Relaxed crystal structures

ThN (Fm-3m), relaxed in r2SCANh:
{"group": "Fm-3m", "cell": {"a": 5.161}, "sites": [["Th", "4a", 0, 0, 0], ["N", "4b", 0.5, 0.5, 0.5]]}

ThTa2N4 (Cmcm), relaxed in r2SCAN:
{"group": "Cmcm", "cell": {"a": 3.228, "b": 10.213, "c": 10.46}, "sites": [["Th", "4c", 0, 0.3806, 0.25], ["Ta", "8f", 0, 0.1239, 0.0618], ["N", "4c", 0, 0.0664, 0.25], ["N", "4b", 0, 0.5, 0], ["N", "8f", 0, 0.2346, 0.6098]]}

ThTa2N4 (Pmm2), relaxed in r2SCAN:
{"group": "Pmm2", "cell": {"a": 6.063, "b": 6.028, "c": 5.23}, "sites": [["Th", "1b", 0, 0.5, 0.333], ["Th", "1d", 0.5, 0.5, 0.736], ["Ta", "2e", 0.2613, 0, 0.1885], ["Ta", "1a", 0, 0, 0.7067], ["Ta", "1c", 0.5, 0, 0.676], ["N", "2g", 0, 0.2061, 0.0379], ["N", "2h", 0.5, 0.2077, 0.0202], ["N", "4i", 0.2458, 0.2159, 0.5282]]}

Ta5N6 (P-62m), relaxed in r2SCAN:
{"group": "P-62m", "cell": {"a": 5.228, "c": 5.723}, "sites": [["Ta", "1a", 0, 0, 0], ["Ta", "4h", "1/3", "2/3", 0.2581], ["N", "3f", 0.3831, 0, 0], ["N", "3g", 0.4229, 0, 0.5]]}

Th2Ta5N9 (P4/mmm), relaxed in r2SCAN:
{"group": "P4/mmm", "cell": {"a": 4.124, "c": 12.277}, "sites": [["Th", "2g", 0, 0, 0.1683], ["Ta", "1c", 0.5, 0.5, 0], ["Ta", "2h", 0.5, 0.5, 0.318], ["Ta", "2e", 0, 0.5, 0.5], ["N", "2f", 0, 0.5, 0], ["N", "2h", 0.5, 0.5, 0.1625], ["N", "4i", 0, 0.5, 0.3189], ["N", "1b", 0, 0, 0.5]]}
